Relaxed surfaces of YSb3Te6 (P21/m)

Miller indices refer to the conventional cell with roughly a = 13.0 Å, b = 4.3 Å, c = 13.1 Å, beta = 108.7°. A slab's termination, or an adsorbate's site, needn't be the most stable one. Unless it was free, the lattice is the bulk crystal's, which may come from another functional.

A (10-1) slab (12 Sb, 24 Te and 4 Y atoms), relaxed in r2SCAN+rVV10:
40
Lattice="4.2294 0 0 0 14.9555 0 0 0 37.1842" pbc="T T F"
Sb 1.057 9.445 7.781
Te 3.172 7.76 8.708
Te 1.057 2.899 9.679
Te 1.057 10.955 10.097
Sb 3.172 4.767 10.586
Te 3.172 14.573 11.409
Te 1.057 6.901 11.836
Y 3.172 9.217 11.759
Sb 1.057 1.422 12.259
Te 3.172 3.858 13.269
Te 1.057 11.039 13.425
Sb 3.172 13.352 14.391
Te 3.172 8.01 14.738
Y 1.057 5.706 14.875
Te 1.057 0.227 15.241
Sb 1.057 10.044 16.103
Te 3.172 3.954 16.602
Te 3.172 11.925 17.003
Te 1.057 7.146 17.873
Sb 1.057 1.852 18.197
Sb 3.172 5.538 18.987
Te 3.172 0.244 19.311
Te 1.057 10.421 20.181
Te 1.057 3.436 20.582
Sb 3.172 12.302 21.081
Te 3.172 7.164 21.943
Y 3.172 1.685 22.309
Te 1.057 14.336 22.446
Sb 1.057 8.994 22.793
Te 3.172 11.306 23.759
Te 1.057 3.533 23.915
Sb 3.172 5.968 24.925
Te 3.172 0.489 25.348
Y 1.057 13.128 25.426
Te 1.057 7.773 25.775
Sb 1.057 2.623 26.598
Te 3.172 11.391 27.087
Te 3.172 4.491 27.505
Te 1.057 14.586 28.476
Sb 3.172 12.901 29.403

A (001) slab (6 Sb, 12 Te and 2 Y atoms), relaxed in r2SCAN+rVV10:
20
Lattice="4.2294 0 0 0 12.9325 0 0 0 30.1475" pbc="T T F"
Te 1.057 9.387 7.771
Te 3.172 12.664 9.356
Sb 3.172 9.833 9.612
Sb 1.057 0.371 11.398
Te 1.057 3.836 12.396
Te 1.057 10.674 12.384
Sb 3.172 5.705 13.024
Te 3.172 0.746 13.741
Te 1.057 8.117 14.478
Y 3.172 10.581 14.733
Y 1.057 2.352 15.414
Te 3.172 4.815 15.669
Te 1.057 12.186 16.407
Sb 1.057 7.228 17.123
Te 3.172 2.259 17.764
Te 3.172 9.097 17.751
Sb 3.172 12.561 18.75
Sb 1.057 3.1 20.535
Te 1.057 0.269 20.791
Te 3.172 3.546 22.376

A (10-2) slab (12 Sb, 24 Te and 4 Y atoms), relaxed in r2SCAN+rVV10:
40
Lattice="4.2294 0 0 0 24.8084 0 0 0 32.0923" pbc="T T F"
Te 1.057 10.509 8.437
Te 3.172 6.876 8.797
Sb 1.057 17.506 8.991
Te 3.172 15.6 9.2
Sb 3.172 12.098 9.852
Sb 1.057 8.213 10.143
Te 1.057 13.617 11.745
Te 1.057 18.012 11.706
Te 3.172 10.329 12.001
Y 3.172 15.778 12.6
Te 1.057 24.328 13.613
Y 1.057 11.396 14.121
Te 3.172 20.603 14.111
Sb 1.057 6.421 14.328
Te 3.172 4.467 14.565
Te 1.057 16.786 14.81
Te 3.172 13.524 14.906
Te 3.172 9.126 14.982
Sb 3.172 0.905 15.133
Sb 1.057 22.006 15.545
Sb 3.172 18.618 16.547
Sb 1.057 14.91 16.96
Te 1.057 6.689 17.11
Te 1.057 2.292 17.186
Te 3.172 23.838 17.282
Te 1.057 11.349 17.527
Sb 3.172 9.394 17.764
Y 3.172 4.42 17.971
Te 1.057 20.021 17.982
Te 3.172 16.296 18.479
Y 1.057 0.038 19.492
Te 1.057 5.487 20.091
Te 3.172 2.198 20.347
Te 3.172 22.612 20.387
Sb 3.172 7.603 21.949
Sb 1.057 3.717 22.241
Te 1.057 0.216 22.892
Sb 3.172 23.118 23.101
Te 1.057 8.94 23.295
Te 3.172 5.306 23.655

A (100) slab (6 Sb, 12 Te and 2 Y atoms), relaxed in r2SCAN+rVV10:
20
Lattice="4.2294 0 0 0 12.8987 0 0 0 25.764" pbc="T T F"
Te 1.057 6.228 7.744
Sb 1.057 9.771 7.85
Te 1.057 12.557 8.112
Sb 3.172 4.575 8.73
Te 3.172 9.478 9.739
Te 1.057 2.215 10.161
Y 3.172 12.767 10.471
Te 3.172 5.575 11.395
Te 1.057 11.409 12.419
Sb 1.057 3.726 12.522
Sb 3.172 9.173 13.242
Te 3.172 1.489 13.345
Te 1.057 7.324 14.369
Y 1.057 0.132 15.293
Te 3.172 10.683 15.603
Te 1.057 3.421 16.025
Sb 1.057 8.324 17.034
Te 3.172 0.342 17.652
Sb 3.172 3.128 17.914
Te 3.172 6.671 18.02
